Relaxed structures from a DFT study of one Sb atom on free-standing monolayer 1T-HfS2 with one S vacancy in the upper face

They can include metastable forms and reference structures, such as a clean host or a free molecule. Learned potentials proposed many of the starting structures, and made any amorphous part.

A slab (Hf16S31Sb, net moment 1 μB), relaxed in r2SCAN+rVV10:
48
Lattice="14.5334 0 0 -7.2667 12.5863 0 0 0 17" pbc="T T F"
S -1.821 11.536 6.745
S 1.81 11.537 6.745
S -0.001 2.073 6.782
S 3.662 2.127 6.771
S 7.268 2.111 6.761
S 10.877 2.125 6.779
S -1.83 5.233 6.781
S 1.82 5.234 6.768
S 5.449 5.262 6.788
S 9.09 5.262 6.8
S -3.647 8.38 6.785
S -0.006 8.382 6.758
S 3.637 8.379 6.774
S 7.268 8.385 6.799
S -5.458 11.544 6.774
S 5.448 11.539 6.767
Hf 1.844 1.048 8.174
Hf 5.451 1.046 8.199
Hf 9.075 1.041 8.202
Hf 12.687 1.039 8.173
Hf 0.002 4.198 8.199
Hf 3.634 4.187 8.228
Hf 7.265 4.194 8.21
Hf 10.897 4.186 8.245
Hf -1.819 7.339 8.201
Hf 1.813 7.339 8.194
Hf 5.436 7.34 8.243
Hf -3.617 10.493 8.208
Hf -0.003 10.489 8.179
Hf 3.611 10.487 8.206
Hf 7.258 10.48 8.171
Hf 9.087 7.341 8.256
S 5.454 3.143 9.65
S 1.807 3.151 9.645
S 0 6.289 9.637
S -1.808 9.44 9.634
S 1.8 9.436 9.631
S 5.442 9.464 9.641
S -3.594 12.571 9.626
S -0.002 12.581 9.63
S 3.593 12.567 9.623
S -1.799 3.128 9.652
S 9.074 3.14 9.655
S -3.622 6.301 9.671
S 3.619 6.3 9.659
S 7.261 6.29 9.668
S -5.46 9.479 9.65
Sb 0.014 0.076 10.255

A slab (Hf16S31Sb, net moment 1 μB), relaxed in r2SCAN+rVV10:
48
Lattice="14.5334 0 0 -7.2667 12.5863 0 0 0 17" pbc="T T F"
Sb -1.128 3.315 6.253
S 10.412 2.229 7.43
S 0.342 1.72 7.546
S -2.081 5.503 7.541
S 1.966 5.277 7.613
S 7.276 8.199 7.625
S 5.535 11.504 7.576
S 3.826 2.137 7.736
S -0.024 8.419 7.724
S 3.668 8.356 7.68
S 1.749 11.544 7.722
S 7.18 2.12 7.849
S 5.47 5.221 7.816
S 8.96 5.284 7.78
S -3.691 8.433 7.831
S -5.428 11.525 7.873
S -1.835 11.56 7.872
Hf 12.468 1.304 8.367
Hf -0.012 4.138 8.71
Hf 7.268 10.198 8.875
Hf 3.632 10.488 9.032
Hf 2.15 1.169 9.084
Hf 10.824 4.242 9.08
Hf 1.79 7.331 9.106
Hf 9.075 1.04 9.218
Hf 3.636 4.253 9.248
Hf -1.799 7.329 9.201
Hf 5.405 7.293 9.234
Hf -0.003 10.475 9.2
Hf 7.238 4.192 9.331
Hf 9.108 7.293 9.287
Hf -3.634 10.45 9.32
Hf 5.562 1.027 9.38
S 12.768 2.998 10.165
S 11.14 0.136 10.263
S 0.015 6.136 10.423
S 1.699 3.137 10.475
S 5.497 9.545 10.492
S 9.147 3.159 10.635
S 1.898 9.44 10.551
S 8.946 9.475 10.621
S 3.608 0.029 10.719
S 5.411 3.184 10.747
S 10.922 6.214 10.656
S 3.581 6.33 10.666
S 7.228 6.331 10.718
S -1.787 9.392 10.681
S 0.075 12.546 10.74

A slab (Hf16S31Sb, net moment 1 μB), relaxed in r2SCAN+rVV10:
48
Lattice="14.5334 0 0 -7.2667 12.5863 0 0 0 17" pbc="T T F"
Sb 13.459 1.52 5.967
S 10.553 2.284 7.778
S 3.799 2.172 7.936
S 7.255 8.188 7.924
S 5.512 11.437 7.948
S 0.187 2.123 7.963
S -1.83 5.264 8.009
S 3.643 8.346 8.041
S -0.003 8.388 8.027
S 1.784 11.532 8.011
S 7.229 2.134 8.078
S 5.459 5.221 8.114
S 1.839 5.264 8.064
S 9.019 5.254 8.087
S -3.667 8.385 8.055
S -1.82 11.545 8.077
S -5.519 11.583 8.102
Hf 12.447 1.222 8.803
Hf 7.243 10.158 9.214
Hf 2.167 1.148 9.288
Hf 3.636 10.503 9.424
Hf 9.047 1.051 9.482
Hf 3.651 4.244 9.548
Hf 10.853 4.242 9.476
Hf -0.022 4.309 9.475
Hf -1.845 7.362 9.454
Hf 1.826 7.373 9.475
Hf -3.628 10.468 9.494
Hf 0.008 10.491 9.465
Hf 5.559 1.044 9.563
Hf 7.26 4.188 9.606
Hf 5.388 7.268 9.561
Hf 9.107 7.268 9.567
S 11.072 0.103 10.647
S 12.723 2.949 10.63
S 1.737 3.04 10.821
S 3.609 0.014 10.911
S -0.019 6.292 10.929
S -1.821 9.441 10.919
S 1.852 9.466 10.901
S 5.506 9.498 10.852
S 9 9.485 10.86
S 5.433 3.146 10.998
S 9.113 3.131 10.96
S -3.611 6.274 10.994
S 3.599 6.294 11.033
S 7.255 6.301 11.005
S 0.037 12.576 11.001

A slab (Hf16S31Sb, net moment 1 μB), relaxed in r2SCAN+rVV10:
48
Lattice="14.5334 0 0 -7.2667 12.5863 0 0 0 17" pbc="T T F"
Sb 12.706 0.162 5.965
S 10.601 2.304 7.779
S 3.84 2.205 7.927
S 7.323 8.207 7.938
S 0.157 2.092 7.954
S -1.791 5.273 8.015
S 1.896 5.255 8.044
S 0.037 8.391 8.029
S 5.557 11.358 7.964
S 1.828 11.536 8.011
S 7.263 2.146 8.088
S 5.512 5.245 8.116
S 9.07 5.257 8.081
S -3.605 8.386 8.079
S 3.664 8.358 8.065
S -5.488 11.572 8.108
S -1.792 11.566 8.059
Hf 12.47 1.193 8.802
Hf 2.129 1.232 9.222
Hf 7.393 10.131 9.29
Hf 0.025 4.185 9.429
Hf 9.058 1.064 9.477
Hf 10.917 4.221 9.485
Hf -1.778 7.331 9.468
Hf 1.832 7.314 9.476
Hf 5.452 7.298 9.548
Hf 3.558 10.447 9.477
Hf -3.575 10.489 9.498
Hf 0.004 10.498 9.457
Hf 5.563 1.062 9.57
Hf 7.307 4.202 9.607
Hf 3.704 4.283 9.564
Hf 9.18 7.246 9.567
S 11.113 0.09 10.629
S 12.75 2.943 10.649
S 5.537 9.559 10.821
S 3.592 0.046 10.864
S 1.831 3.067 10.857
S 0.032 6.247 10.904
S -1.783 9.44 10.924
S -5.439 9.451 10.914
S 1.845 9.453 10.931
S 9.148 3.125 10.963
S 5.476 3.151 11.007
S -3.569 6.263 11.005
S 3.652 6.32 11.035
S 7.296 6.305 11
S 0.066 12.574 10.996
